Relaxed surfaces of RhRu3 (P-3m1)

Miller indices refer to the conventional cell with roughly a = 5.4 Å, c = 15.0 Å. A slab's termination, or an adsorbate's site, needn't be the most stable one. Unless it was free, the lattice is the bulk crystal's, which may come from another functional.

A (0001) slab with F added as an adsorbate (FRh21Ru63), relaxed in r2SCAN with the first 48 atoms held:
85
Lattice="0 9.3481 0 -8.0957 4.674 0 0 0 27.2586" pbc="T T F"
Rh 0 1.558 5.983
Rh -6.746 3.895 5.983
Rh -4.048 3.895 5.983
Rh -1.349 3.895 5.983
Rh -2.699 6.232 5.983
Rh -6.746 8.569 5.983
Rh -4.048 8.569 5.983
Rh -1.349 8.569 5.983
Rh -5.397 10.906 5.983
Ru -2.699 1.558 6.083
Ru -5.397 6.232 6.083
Ru 0 6.232 6.083
Ru 0 0 8.107
Ru -4.076 2.353 8.117
Ru -1.321 2.353 8.117
Ru -5.397 4.641 8.117
Ru 0 4.641 8.117
Ru -2.699 4.674 8.107
Ru -6.775 7.027 8.117
Ru -4.019 7.027 8.117
Ru -1.378 7.027 8.117
Ru -5.397 9.348 8.107
Ru -2.699 9.315 8.117
Ru -6.718 11.702 8.117
Ru -2.699 1.558 10.19
Ru 0 1.551 10.195
Ru -6.753 3.899 10.195
Ru -4.041 3.899 10.195
Ru -1.356 3.899 10.195
Ru -5.397 6.232 10.19
Ru -2.699 6.225 10.195
Ru 0 6.232 10.19
Ru -6.74 8.573 10.195
Ru -4.054 8.573 10.195
Ru -1.343 8.573 10.195
Ru -5.397 10.899 10.195
Rh 0 0 12.379
Ru -4.048 2.337 12.379
Ru -1.349 2.337 12.379
Ru -5.397 4.674 12.379
Rh -2.699 4.674 12.379
Ru 0 4.674 12.379
Ru -6.746 7.011 12.379
Ru -4.048 7.011 12.379
Ru -1.349 7.011 12.379
Rh -5.397 9.348 12.379
Ru -2.699 9.348 12.379
Ru -6.746 11.685 12.379
Ru -1.341 0.774 14.56
Ru -5.397 3.116 14.561
Ru -2.703 3.123 14.565
Ru 0 3.116 14.564
Ru -6.75 5.446 14.565
Ru -4.044 5.446 14.565
Ru -1.357 5.448 14.56
Ru -5.397 7.8 14.56
Ru -2.699 7.79 14.564
Ru -6.738 10.127 14.565
Ru -4.056 10.127 14.565
Ru -8.092 12.471 14.565
Ru 0 0 16.65
Ru -4.027 2.325 16.646
Ru -1.376 2.321 16.646
Ru -5.397 4.698 16.646
Ru -2.699 4.674 16.65
Ru 0 4.705 16.646
Ru -6.719 6.996 16.646
Ru -4.075 6.996 16.646
Ru -1.322 6.995 16.646
Ru -5.397 9.349 16.65
Ru -2.698 9.379 16.646
Ru -6.767 11.673 16.646
Ru -5.397 3.116 18.685
Ru 0 3.116 18.672
Ru -2.698 7.79 18.672
Rh -1.347 0.778 18.768
Rh -2.667 3.112 18.761
Rh -6.759 5.482 18.761
Rh -4.036 5.482 18.761
Rh -1.351 5.452 18.768
Rh -5.397 7.793 18.768
Rh -0.031 7.786 18.761
Rh -6.765 10.102 18.761
Rh -4.029 10.102 18.761
F -5.393 3.114 20.608

A (0001) slab with F added as an adsorbate (FRh21Ru63), relaxed in r2SCAN with the first 48 atoms held:
85
Lattice="0 9.3481 0 -8.0957 4.674 0 0 0 27.2586" pbc="T T F"
Rh 0 1.558 5.983
Rh -6.746 3.895 5.983
Rh -4.048 3.895 5.983
Rh -1.349 3.895 5.983
Rh -2.699 6.232 5.983
Rh -6.746 8.569 5.983
Rh -4.048 8.569 5.983
Rh -1.349 8.569 5.983
Rh -5.397 10.906 5.983
Ru -2.699 1.558 6.083
Ru -5.397 6.232 6.083
Ru 0 6.232 6.083
Ru 0 0 8.107
Ru -4.076 2.353 8.117
Ru -1.321 2.353 8.117
Ru -5.397 4.641 8.117
Ru 0 4.641 8.117
Ru -2.699 4.674 8.107
Ru -6.775 7.027 8.117
Ru -4.019 7.027 8.117
Ru -1.378 7.027 8.117
Ru -5.397 9.348 8.107
Ru -2.699 9.315 8.117
Ru -6.718 11.702 8.117
Ru -2.699 1.558 10.19
Ru 0 1.551 10.195
Ru -6.753 3.899 10.195
Ru -4.041 3.899 10.195
Ru -1.356 3.899 10.195
Ru -5.397 6.232 10.19
Ru -2.699 6.225 10.195
Ru 0 6.232 10.19
Ru -6.74 8.573 10.195
Ru -4.054 8.573 10.195
Ru -1.343 8.573 10.195
Ru -5.397 10.899 10.195
Rh 0 0 12.379
Ru -4.048 2.337 12.379
Ru -1.349 2.337 12.379
Ru -5.397 4.674 12.379
Rh -2.699 4.674 12.379
Ru 0 4.674 12.379
Ru -6.746 7.011 12.379
Ru -4.048 7.011 12.379
Ru -1.349 7.011 12.379
Rh -5.397 9.348 12.379
Ru -2.699 9.348 12.379
Ru -6.746 11.685 12.379
Ru -1.339 0.773 14.562
Ru -5.395 3.115 14.57
Ru -2.699 3.128 14.562
Ru -0.002 3.115 14.57
Ru -6.759 5.448 14.558
Ru -4.037 5.445 14.558
Ru -1.36 5.445 14.558
Ru -5.395 7.803 14.558
Ru -2.699 7.792 14.57
Ru -0.002 7.803 14.558
Ru -6.734 10.122 14.558
Ru -4.058 10.121 14.562
Ru -4.021 2.321 16.635
Ru -1.377 2.321 16.635
Ru -5.402 4.711 16.638
Ru -6.712 6.997 16.638
Ru -4.077 6.988 16.638
Ru -1.32 6.988 16.638
Ru -8.091 9.385 16.638
Ru -2.699 9.38 16.635
Ru -6.781 11.671 16.638
Ru 0.001 0 16.683
Ru -2.699 4.675 16.683
Ru -5.398 9.348 16.683
Ru -5.424 3.132 18.652
Ru -8.069 7.806 18.652
Ru -2.699 7.759 18.652
Rh -1.336 0.771 18.767
Rh -2.699 3.131 18.767
Rh -6.739 5.457 18.771
Rh -4.055 5.458 18.771
Rh -1.342 5.458 18.771
Rh -5.398 7.781 18.771
Rh 0 7.781 18.771
Rh -6.754 10.131 18.771
Rh -4.061 10.119 18.767
F -2.699 1.558 20.39
